Relaxed point defects in ZnGeSb2 (I-42d)

Each is one defect in a periodic cell, named by the atoms that it adds and removes. Nearby atoms may have rearranged, and its site needn't be the most stable one. Unless it was free, the lattice is the bulk crystal's, which may come from another functional.

Ge in place of one Zn atom (Ge25Sb48Zn23, charge +2), relaxed in r2SCAN+rVV10:
96
Lattice="-9.1331 -9.1331 -6.0522 9.1331 -9.1331 -6.0522 6.0887 -6.0887 12.1043" pbc="T T T"
Sb 1.518 -16.694 -10.548
Zn -0.063 -15.19 -9.048
Sb 1.53 -13.731 -7.571
Sb -1.53 -16.701 -7.536
Ge -0.006 -12.186 -6.056
Ge 6.078 -12.193 -6.11
Ge 0.006 -18.256 -6.032
Zn 3.052 -15.207 -6.047
Zn 3.022 -9.142 -6.046
Ge 9.133 -9.132 -6.048
Sb 4.525 -19.792 -4.527
Sb 1.562 -16.731 -4.536
Sb -1.551 -13.698 -4.538
Sb 4.557 -13.683 -4.53
Sb -4.504 -10.652 -4.542
Sb 1.548 -10.672 -4.541
Sb 7.616 -10.706 -4.499
Sb -1.543 -7.609 -4.539
Sb 4.506 -7.609 -4.535
Zn 3.043 -18.259 -3.022
Ge 0.007 -15.214 -3.024
Ge 6.096 -15.224 -3.021
Zn -3.033 -12.184 -3.013
Zn 3.048 -12.175 -3.026
Zn 9.194 -12.205 -2.99
Ge -6.072 -9.179 -3.01
Ge 0.006 -9.135 -3.03
Ge 6.079 -9.084 -3.008
Zn -3.046 -6.111 -3.028
Zn 3.029 -6.078 -3.004
Sb 1.541 -19.772 -1.52
Sb 4.559 -16.765 -1.514
Sb -4.565 -13.672 -1.518
Sb 1.527 -13.664 -1.519
Sb 7.605 -13.664 -1.511
Sb -1.516 -10.682 -1.52
Sb 4.583 -10.694 -1.522
Sb 10.661 -10.688 -1.481
Sb -4.576 -7.581 -1.509
Sb 1.525 -7.594 -1.513
Sb -1.51 -4.627 -1.516
Sb 4.556 -4.577 -1.518
Zn 0.015 -18.275 0
Zn 6.088 -18.237 -0.003
Ge 3.04 -15.21 0.003
Ge 9.146 -15.216 -0.003
Zn 0.016 -12.163 -0.018
Zn 6.097 -12.171 0.008
Ge -3.05 -9.15 -0.001
Ge 3.058 -9.136 -0.004
Zn 0.004 -6.118 0.008
Zn 6.069 -6.069 0.021
Ge 3.034 -21.298 0.056
Ge 3.057 -3.057 0.06
Sb 4.599 -19.754 1.514
Sb 1.492 -16.748 1.51
Sb 7.582 -16.724 1.508
Sb -1.489 -13.702 1.473
Sb 4.602 -13.7 1.506
Sb 10.687 -13.695 1.522
Sb 1.502 -10.654 1.503
Sb 7.588 -10.653 1.519
Sb -1.506 -7.622 1.509
Sb 4.602 -7.619 1.511
Sb 1.491 -4.597 1.522
Ge 9.12 -18.268 3.009
Ge 3.043 -18.244 3.042
Zn 12.157 -15.285 2.995
Zn 0.022 -15.166 2.992
Zn 6.091 -15.211 3.028
Ge -2.997 -12.168 3.01
Ge 3.062 -12.165 3.013
Ge 9.133 -12.179 3.038
Zn 0.011 -9.131 3.01
Zn 6.1 -9.131 3.028
Ge 3.058 -6.106 3.038
Sb -1.473 -16.74 4.5
Sb 4.579 -16.708 4.538
Sb 10.627 -16.712 4.531
Sb 1.554 -13.732 4.524
Sb 7.611 -13.724 4.546
Sb 13.654 -13.702 4.494
Sb -1.527 -10.599 4.533
Sb 4.573 -10.622 4.532
Sb 1.52 -7.644 4.536
Sb 7.634 -7.65 4.529
Zn 3.067 -15.216 6.047
Ge 0.013 -12.17 5.995
Zn 3.022 -9.163 6.036
Ge 6.093 -6.102 6.03
Ge 6.087 -12.168 6.056
Zn 3.059 -3.063 6.067
Sb 4.527 -7.622 7.53
Sb 1.538 -10.683 7.574
Sb 7.65 -10.649 7.566
Ge 6.048 -9.142 9.065

Zn in place of one Ge atom (Ge23Sb48Zn25, charge -2), relaxed in r2SCAN+rVV10:
96
Lattice="-9.1331 -9.1331 -6.0522 9.1331 -9.1331 -6.0522 6.0887 -6.0887 12.1043" pbc="T T T"
Zn -0.007 -18.255 -12.063
Sb 1.488 -16.742 -10.545
Zn -0.078 -15.229 -9.05
Sb 1.515 -13.762 -7.559
Sb -1.5 -16.759 -7.527
Zn -3.022 -15.237 -6.099
Ge -0.013 -12.201 -6.054
Zn 3.033 -15.246 -5.995
Ge 6.107 -12.151 -6.03
Zn 3.028 -9.146 -6.048
Sb 1.502 -16.77 -4.587
Sb 4.545 -13.689 -4.551
Sb -4.527 -10.661 -4.565
Sb 4.515 -7.61 -4.563
Sb 4.501 -19.787 -4.541
Sb -1.551 -13.723 -4.529
Sb 1.541 -10.679 -4.544
Sb 7.641 -10.643 -4.495
Sb -1.565 -7.613 -4.534
Zn 3.028 -18.192 -3.053
Ge 0.056 -15.231 -3.038
Ge 6.096 -15.201 -3.017
Zn -3.051 -12.195 -3.035
Zn 3.048 -12.184 -3.016
Zn 9.206 -12.159 -3
Ge -6.092 -9.191 -3.016
Ge -0.002 -9.143 -3.028
Ge 6.089 -9.067 -3.013
Zn -3.062 -6.096 -3.007
Zn 3.038 -6.084 -3.034
Sb 1.514 -19.757 -1.564
Sb 4.576 -16.762 -1.507
Sb -4.568 -13.686 -1.504
Sb 1.508 -13.656 -1.495
Sb 7.617 -13.641 -1.516
Sb -1.533 -10.688 -1.514
Sb 4.584 -10.679 -1.531
Sb 10.638 -10.642 -1.472
Sb -4.595 -7.591 -1.516
Sb 1.518 -7.589 -1.519
Sb -1.532 -4.593 -1.508
Sb 4.56 -4.596 -1.512
Zn 6.095 -18.254 -0.007
Ge 3.023 -15.229 0.008
Ge 9.131 -15.205 0.002
Zn -0.012 -12.168 0.016
Zn 6.095 -12.157 0.035
Ge -3.067 -9.138 0.001
Ge 3.058 -9.137 -0.006
Zn 9.129 -9.141 -0.006
Zn -0.008 -6.104 -0.004
Ge 3.034 -3.045 -0.01
Sb 4.592 -19.779 1.484
Sb 1.464 -16.756 1.508
Sb 7.589 -16.744 1.513
Sb -1.514 -13.703 1.511
Sb 4.585 -13.708 1.496
Sb 10.668 -13.679 1.518
Sb 1.49 -10.642 1.514
Sb 7.613 -10.635 1.468
Sb -1.508 -7.619 1.512
Sb 4.618 -7.62 1.505
Sb 1.486 -4.583 1.499
Ge 3.035 -18.27 3.017
Ge 9.117 -18.277 3.049
Zn -0.019 -15.226 3.027
Zn 6.084 -15.22 3.019
Zn 12.157 -15.206 3.024
Ge -3.067 -12.172 3.026
Ge 3.042 -12.178 3.025
Ge 9.067 -12.167 3.014
Zn 6.092 -9.21 2.998
Zn -0.002 -9.128 3.034
Ge 3.054 -6.101 3.017
Sb -1.548 -16.703 4.55
Sb 4.571 -16.725 4.523
Sb 10.652 -16.717 4.541
Sb 1.518 -13.734 4.534
Sb 7.604 -13.747 4.547
Sb -1.524 -10.637 4.539
Sb 7.619 -7.656 4.489
Sb 1.523 -7.636 4.547
Sb 13.693 -13.733 4.553
Sb 4.541 -10.623 4.556
Zn 3.053 -15.23 6.036
Ge 12.15 -12.162 6.035
Zn 9.129 -9.143 6.018
Ge 6.105 -6.118 6.029
Zn 3.019 -3.042 6.006
Ge -0.015 -12.199 6.068
Ge 6.076 -12.185 6.053
Zn 3.029 -9.137 6.077
Sb 1.534 -10.663 7.574
Sb 7.632 -10.654 7.552
Sb 4.531 -7.6 7.57
Ge 6.082 -9.133 9.081

Ge in place of one Sb atom (Ge25Sb47Zn24, charge -1), relaxed in r2SCAN+rVV10:
96
Lattice="-9.1331 -9.1331 -6.0522 9.1331 -9.1331 -6.0522 6.0887 -6.0887 12.1043" pbc="T T T"
Zn 0.106 -18.168 -12.004
Ge 1.465 -16.746 -10.598
Zn 0.113 -15.327 -9.186
Sb 1.548 -19.775 -7.606
Sb -1.494 -16.689 -7.596
Sb 1.51 -13.753 -7.599
Zn 3.032 -21.292 -6.076
Zn 3.053 -15.219 -6.077
Ge -6.089 -12.163 -6.054
Ge 0.001 -12.192 -6.069
Ge 6.099 -12.166 -6.049
Zn -3.072 -9.147 -6.047
Zn 3.048 -9.138 -6.048
Sb 1.547 -16.737 -4.559
Sb 7.666 -10.632 -4.56
Sb 4.529 -19.788 -4.544
Sb -1.565 -13.691 -4.545
Sb 4.534 -13.695 -4.549
Sb 1.545 -10.665 -4.548
Sb -4.581 -10.63 -4.514
Sb -1.567 -7.613 -4.545
Sb 4.544 -7.612 -4.54
Ge -6.196 -9.017 -3.136
Zn 3.032 -18.261 -3.034
Ge -0.002 -15.214 -3.032
Ge 6.084 -15.22 -3.027
Zn -3.063 -12.163 -3.031
Zn 3.045 -12.179 -3.026
Zn 9.138 -12.158 -3.018
Ge -0.005 -9.133 -3.032
Ge 6.109 -9.13 -3.023
Zn -3.058 -6.08 -3.028
Zn 3.052 -6.09 -3.023
Sb -4.595 -7.596 -1.555
Sb 1.524 -19.762 -1.513
Sb 4.568 -16.781 -1.513
Sb -4.571 -13.673 -1.516
Sb 1.515 -13.666 -1.51
Sb 7.609 -13.666 -1.518
Sb -1.527 -10.683 -1.514
Sb 4.575 -10.683 -1.519
Sb 1.518 -7.583 -1.516
Sb -1.522 -4.6 -1.514
Sb 4.569 -4.589 -1.512
Ge 3.058 -21.316 -0.003
Zn 6.087 -18.292 -0.001
Ge 3.038 -15.229 0.001
Ge 9.13 -15.224 0.001
Zn -0.015 -12.18 0.008
Zn 6.085 -12.182 0.008
Ge -3.069 -9.125 -0.016
Ge 3.042 -9.141 0
Ge 9.132 -9.132 -0.022
Zn -0.007 -6.097 0.01
Zn 6.096 -6.099 -0.015
Sb 4.619 -19.825 1.527
Sb 7.579 -16.753 1.511
Sb 1.489 -16.747 1.522
Sb -1.505 -13.707 1.521
Sb 4.583 -13.704 1.517
Sb 10.691 -13.697 1.503
Sb 1.486 -10.658 1.517
Sb 7.585 -10.65 1.505
Sb -1.506 -7.627 1.512
Sb 4.597 -7.616 1.505
Sb 1.488 -4.559 1.51
Ge 3.059 -18.278 3.02
Ge 9.14 -18.281 3.024
Zn 0 -15.221 3.044
Zn 6.086 -15.228 3.026
Zn 12.189 -15.21 3.037
Ge -3.051 -12.17 3.041
Ge 3.026 -12.188 3.046
Ge 9.137 -12.176 3.023
Zn -0.016 -9.149 3.041
Zn 6.094 -9.135 3.028
Ge 3.041 -6.089 3.022
Sb 4.557 -16.714 4.543
Sb 10.653 -16.717 4.53
Sb 7.615 -13.731 4.535
Sb 4.561 -10.626 4.536
Sb 1.522 -7.646 4.536
Sb 7.618 -7.64 4.539
Sb -1.541 -16.691 4.561
Sb 1.492 -13.715 4.574
Sb 13.73 -13.749 4.561
Sb -1.506 -10.664 4.57
Ge 6.084 -12.182 6.052
Zn 3.028 -9.152 6.065
Zn 9.136 -9.139 6.058
Ge 6.081 -6.096 6.056
Ge -0.111 -12.289 6.158
Sb 1.512 -10.694 7.537
Sb 7.635 -10.659 7.568
Sb 4.528 -7.621 7.57
Ge 6.095 -9.125 9.095
